Relaxed crystal structures

Rb4TiO4 (C2/c), relaxed in HSE06:
{"group": "C2/c", "cell": {"a": 6.994, "b": 12.5, "c": 9.465, "beta": 106.77}, "sites": [["Rb", "8f", 0.1293, 0.1142, 0.4484], ["Rb", "8f", 0.2241, 0.3604, 0.1386], ["Ti", "4e", 0, 0.626, 0.25], ["O", "8f", 0.0508, 0.2851, 0.6122], ["O", "8f", 0.2209, 0.4555, 0.8327]]}

Rb2TiO2(OH)2 (C2/c), relaxed in HSE06:
{"group": "I2/a", "cell": {"a": 8.623, "b": 6.791, "c": 10.615, "beta": 91.24}, "sites": [["Rb", "8f", 0.1211, 0.005, 0.3246], ["Ti", "4e", 0.25, 0.0881, 0], ["O", "8f", 0.1148, 0.2377, 0.074], ["O", "8f", 0.1545, 0.9307, 0.8723], ["H", "8f", 0.0537, 0.8741, 0.8978]]}

CsTiO(OH)3 (R-3m), relaxed in HSE06:
{"group": "R-3m", "cell": {"a": 6.576, "c": 22.479}, "sites": [["Cs", "6c", 0, 0, 0.1314], ["Ti", "6c", 0, 0, 0.3966], ["O", "6c", 0, 0, 0.3208], ["O", "18h", 0.1532, 0.8468, 0.4247], ["H", "18h", 0.117, 0.883, 0.2718]]}

CsTiO(OH)3 (R-3m), relaxed in HSEsol:
{"group": "R-3m", "cell": {"a": 6.456, "c": 22.039}, "sites": [["Cs", "6c", 0, 0, 0.1313], ["Ti", "6c", 0, 0, 0.3974], ["O", "6c", 0, 0, 0.3199], ["O", "18h", 0.1548, 0.8452, 0.4255], ["H", "18h", 0.1139, 0.8861, 0.272]]}

RbTiO(OH)3 (R-3), relaxed in HSE06:
{"group": "R-3", "cell": {"a": 6.443, "c": 22.015}, "sites": [["Rb", "6c", 0, 0, 0.1394], ["Ti", "6c", 0, 0, 0.3976], ["O", "6c", 0, 0, 0.3202], ["O", "18f", 0.0847, 0.3044, 0.4257], ["H", "18f", 0.166, 0.4326, 0.3954]]}

KTiO(OH)3 (R-3), relaxed in HSE06:
{"group": "R-3", "cell": {"a": 6.287, "c": 21.611}, "sites": [["K", "6c", 0, 0, 0.1447], ["Ti", "6c", 0, 0, 0.3992], ["O", "6c", 0, 0, 0.3205], ["O", "18f", 0.0607, 0.3052, 0.4275], ["H", "18f", 0.1462, 0.4345, 0.3961]]}

NaTiO(OH)3 (R-3), relaxed in HSE06:
{"group": "R-3", "cell": {"a": 5.832, "c": 20.935}, "sites": [["Na", "6c", 0, 0, 0.153], ["Ti", "6c", 0, 0, 0.4046], ["O", "6c", 0, 0, 0.3238], ["O", "18f", 0.025, 0.3156, 0.4332], ["H", "18f", 0.1081, 0.4464, 0.3987]]}

KTiO(OH)3 (R3), relaxed in HSE06:
{"group": "R3", "cell": {"a": 6.118, "c": 11.614}, "sites": [["K", "3a", 0, 0, 0.57], ["Ti", "3a", 0, 0, 0.0899], ["O", "3a", 0, 0, 0.2403], ["O", "9b", 0.0296, 0.2987, 1.043], ["H", "9b", 0.1498, 0.428, 0.9884]]}

KTiOF3 (R3), relaxed in HSE06:
{"group": "R3", "cell": {"a": 5.23, "c": 15.895}, "sites": [["K", "3a", 0, 0, 0.57], ["Ti", "3a", 0, 0, 0.0708], ["O", "3a", 0, 0, 0.1747], ["F", "9b", -0.0081, 0.3212, 1.0312]]}

KTiO(OH)3 (P213), relaxed in HSE06:
{"group": "P2_13", "cell": {"a": 7.95}, "sites": [["K", "4a", 0.4477, 0.4477, 0.4477], ["Ti", "4a", 0.0623, 0.0623, 0.0623], ["O", "4a", 0.1895, 0.1895, 0.1895], ["O", "12b", -0.0169, 0.1908, 0.8892], ["H", "12b", 0.8671, 0.2331, 0.8674]]}

KTiO(OH)3 (R-3c), relaxed in HSE06:
{"group": "R-3c", "cell": {"a": 6.289, "c": 43.262}, "sites": [["K", "12c", 0, 0, 0.1777], ["Ti", "12c", 0, 0, 0.0503], ["O", "12c", 0, 0, 0.0896], ["O", "36f", 0.0616, 0.3055, 0.0362], ["H", "36f", 0.1467, 0.4345, 0.0519]]}

KTiO2(OH)·H2O (P1), relaxed in HSE06:
{"group": "P1", "cell": {"a": 6.646, "b": 7.166, "c": 10.961, "alpha": 79.95, "beta": 78.01, "gamma": 62.84}, "sites": [["K", "1a", 0, 0, 0], ["K", "1a", 0.0407, 0.9018, 0.4773], ["K", "1a", 0.6275, 0.623, 0.6219], ["K", "1a", 0.7123, 0.6491, 0.1054], ["Ti", "1a", 0.3334, 0.2665, 0.5271], ["Ti", "1a", 0.3617, 0.2932, 0.0094], ["Ti", "1a", 0.481, 0.1378, 0.7656], ["Ti", "1a", 0.5186, 0.1281, 0.2671], ["O", "1a", 0.0849, 0.4889, 0.5176], ["O", "1a", 0.1469, 0.5805, 0.9974], ["O", "1a", 0.1665, 0.8025, 0.7628], ["O", "1a", 0.2322, 0.7893, 0.2271], ["O", "1a", 0.2363, 0.2138, 0.9013], ["O", "1a", 0.3138, 0.0814, 0.6711], ["O", "1a", 0.3446, 0.0858, 0.411], ["O", "1a", 0.3706, 0.093, 0.1429], ["O", "1a", 0.4961, 0.3766, 0.1418], ["O", "1a", 0.5067, 0.3157, 0.6369], ["O", "1a", 0.578, 0.2795, 0.3861], ["O", "1a", 0.6097, 0.2239, 0.8945], ["O", "1a", 0.7421, 0.8748, 0.7524], ["O", "1a", 0.7843, 0.9155, 0.2425], ["O", "1a", 0.7989, 0.4914, 0.8712], ["O", "1a", 0.7991, 0.5469, 0.3592], ["H", "1a", 0.0074, 0.8425, 0.7534], ["H", "1a", 0.0662, 0.8338, 0.2326], ["H", "1a", 0.1613, 0.638, 0.9102], ["H", "1a", 0.2016, 0.9246, 0.7306], ["H", "1a", 0.2613, 0.9146, 0.2014], ["H", "1a", 0.3931, 0.5136, 0.1719], ["H", "1a", 0.6396, 0.382, 0.3724], ["H", "1a", 0.7237, 0.399, 0.8757], ["H", "1a", 0.7554, 0.7415, 0.7989], ["H", "1a", 0.7844, 0.6881, 0.3239], ["H", "1a", 0.926, 0.497, 0.4082], ["H", "1a", 0.963, 0.3976, 0.8694]]}
